Relaxed structures from a DFT study of a free-standing (110) film of 8 cation layers cut from cubic (fluorite, Fm-3m) CeO2; with 4 H2O taken up on each face per 42 Å² cell

They can include metastable forms, forms that only their symmetry keeps from distorting, and reference structures, such as a clean host or a free molecule. Many lattices were held, and may come from another functional. Learned potentials proposed many of the starting structures, and made any amorphous part.

A film (16 Ce, 16 H and 40 O atoms), relaxed in r2SCAN+rVV10:
72
Lattice="5.4268 0 0 0 7.6747 0 0 0 32.9" pbc="T T F"
H 1.007 0.151 7.021
H 4.386 3.988 7.02
H 1.466 2.304 7.642
H 3.927 6.139 7.643
O 1.422 3.292 7.671
H 2.355 3.637 7.68
O 3.972 7.128 7.671
H 3.04 7.473 7.68
O 1.408 0.483 7.834
O 3.985 4.32 7.833
H 3.177 1.808 8.806
H 2.216 5.646 8.806
O 3.86 1.844 9.488
O 1.534 5.682 9.489
Ce 0.034 0.007 9.7
Ce 5.36 3.844 9.699
O 1.014 1.944 10.077
O 4.38 5.781 10.077
O 4.038 3.705 11.604
O 1.357 7.543 11.604
O 4.063 0.132 11.666
Ce 2.637 1.915 11.663
O 1.331 3.969 11.666
Ce 2.758 5.752 11.663
O 1.32 1.902 13.522
O 4.074 5.739 13.522
Ce 5.405 0.002 13.559
O 4.037 1.943 13.626
Ce 5.416 3.839 13.559
O 1.357 5.78 13.626
O 1.34 0.033 15.507
Ce 2.704 1.923 15.497
O 1.338 3.811 15.466
O 4.054 3.871 15.507
Ce 2.689 5.76 15.497
O 4.056 7.649 15.466
Ce 5.417 0.004 17.403
O 4.053 1.894 17.393
O 1.343 1.953 17.434
Ce 5.403 3.842 17.403
O 1.34 5.731 17.393
O 4.051 5.79 17.434
Ce 2.691 1.926 19.341
O 4.07 3.822 19.274
Ce 2.702 5.763 19.342
O 1.323 7.659 19.274
O 4.033 0.026 19.378
O 1.36 3.863 19.379
Ce 5.35 0.013 21.237
O 1.349 1.796 21.235
Ce 0.044 3.85 21.238
O 4.044 5.633 21.235
O 4.07 2.06 21.296
O 1.323 5.897 21.296
O 1.666 3.821 22.823
O 3.727 7.659 22.823
Ce 2.747 1.921 23.201
Ce 2.646 5.759 23.201
O 1.147 0.083 23.412
O 4.247 3.922 23.412
H 0.464 0.119 24.094
H 4.93 3.958 24.094
O 4.121 1.444 25.067
O 1.27 5.281 25.066
H 0.325 2.128 25.22
O 1.258 2.472 25.228
H 5.067 5.966 25.22
O 4.134 6.31 25.229
H 1.213 3.461 25.257
H 4.179 7.299 25.257
H 3.72 1.777 25.879
H 1.67 5.613 25.88

A film (16 Ce, 16 H and 40 O atoms), relaxed in r2SCAN+rVV10:
72
Lattice="5.4268 0 0 0 7.6747 0 0 0 33" pbc="T T F"
H 4.389 3.696 7.004
H 1.017 7.534 7.004
H 3.933 1.546 7.629
H 1.474 5.384 7.629
H 3.045 0.212 7.666
O 3.977 0.557 7.659
H 2.361 4.049 7.666
O 1.429 4.395 7.659
O 3.99 3.364 7.817
O 1.417 7.203 7.817
H 2.222 2.042 8.789
H 3.183 5.879 8.789
O 1.54 2.005 9.471
O 3.866 5.842 9.472
Ce 0.04 0.006 9.682
Ce 5.366 3.844 9.682
O 4.387 1.908 10.061
O 1.019 5.746 10.061
O 1.363 0.145 11.588
Ce 2.763 1.936 11.644
O 1.336 3.719 11.645
O 4.042 3.983 11.588
Ce 2.642 5.774 11.645
O 4.069 7.557 11.645
Ce 5.411 0.011 13.539
O 4.079 1.947 13.504
Ce 5.422 3.849 13.539
O 1.326 5.785 13.504
O 1.363 1.91 13.606
O 4.042 5.746 13.605
O 4.062 0.035 15.447
O 1.344 3.872 15.448
Ce 2.696 1.927 15.476
O 4.06 3.821 15.485
Ce 2.71 5.764 15.476
O 1.346 7.658 15.485
Ce 5.423 0.008 17.381
O 4.056 1.897 17.403
O 1.345 1.953 17.379
Ce 5.409 3.846 17.382
O 1.35 5.738 17.405
O 4.061 5.792 17.378
O 4.077 3.851 19.248
O 1.327 0.014 19.259
Ce 2.704 1.928 19.317
Ce 2.702 5.76 19.318
O 4.038 0.001 19.351
O 1.368 3.839 19.353
Ce 5.35 0.005 21.208
O 1.334 1.812 21.245
O 4.054 2.058 21.231
Ce 0.049 3.844 21.221
O 4.06 5.629 21.238
O 1.341 5.878 21.239
O 3.711 0.003 22.766
O 1.61 3.848 22.899
Ce 2.69 1.926 23.166
Ce 2.701 5.771 23.173
O 4.215 3.838 23.339
O 1.123 7.671 23.387
H 0.417 7.668 24.049
H 4.859 3.853 24.055
O 3.923 1.561 25.053
O 4.019 6.198 25.056
H 3.947 0.594 25.191
H 5.408 2.034 25.201
O 0.951 2.38 25.217
O 1.127 5.36 25.22
H 0.177 5.691 25.203
H 1.067 4.393 25.324
H 3.581 5.922 25.869
H 1.368 1.997 25.996

A film (16 Ce, 16 H and 40 O atoms), relaxed in r2SCAN+rVV10:
72
Lattice="5.4268 0 0 0 7.6747 0 0 0 33" pbc="T T F"
H 0.639 4.191 6.992
H 0.346 7.47 6.997
H 3.809 2.455 7.623
O 4.028 3.407 7.625
H 3.157 3.845 7.595
H 2.528 0.131 7.706
O 1.246 4.541 7.656
H 1.09 5.551 7.656
O 0.862 7.134 7.737
O 3.292 0.638 8.073
H 2.83 1.194 8.742
H 3.268 5.814 9.004
O 3.984 5.73 9.645
O 1.451 1.933 9.783
Ce 0.06 0.05 9.886
Ce 0.091 3.782 9.926
O 4.305 1.953 10.079
O 1.183 5.753 10.121
Ce 2.753 1.926 11.743
O 4.096 7.583 11.748
O 1.379 0.086 11.787
O 1.393 3.764 11.809
O 4.119 3.953 11.763
Ce 2.685 5.765 11.798
Ce 5.426 0.013 13.703
O 1.353 1.918 13.746
O 4.074 1.931 13.655
Ce 5.425 3.844 13.713
O 1.338 5.773 13.679
O 4.051 5.763 13.746
O 4.07 0.029 15.607
Ce 2.703 1.926 15.619
O 4.064 3.829 15.633
O 1.35 3.862 15.612
Ce 2.711 5.767 15.63
O 1.355 7.668 15.637
Ce 5.426 0.011 17.538
O 4.058 1.902 17.549
O 1.348 1.954 17.542
Ce 5.413 3.846 17.539
O 4.063 5.792 17.542
O 1.353 5.74 17.55
O 1.331 0.003 19.407
O 4.078 3.84 19.407
O 4.041 0.019 19.508
Ce 2.701 1.93 19.47
O 1.368 3.856 19.509
Ce 2.708 5.767 19.472
Ce 5.357 0.018 21.368
O 1.357 1.799 21.372
O 4.077 2.063 21.418
Ce 0.05 3.855 21.368
O 4.05 5.637 21.372
O 1.33 5.901 21.418
O 1.673 3.829 22.95
O 3.732 7.666 22.95
Ce 2.751 1.925 23.328
Ce 2.654 5.762 23.328
O 1.153 0.082 23.539
O 4.252 3.92 23.54
H 0.471 0.117 24.223
H 4.934 3.955 24.224
O 4.126 1.446 25.195
O 1.28 5.284 25.194
H 0.326 2.131 25.344
O 1.259 2.476 25.349
H 5.08 5.968 25.344
O 4.147 6.313 25.35
H 1.216 3.464 25.381
H 4.19 7.302 25.381
H 3.726 1.778 26.008
H 1.68 5.615 26.007
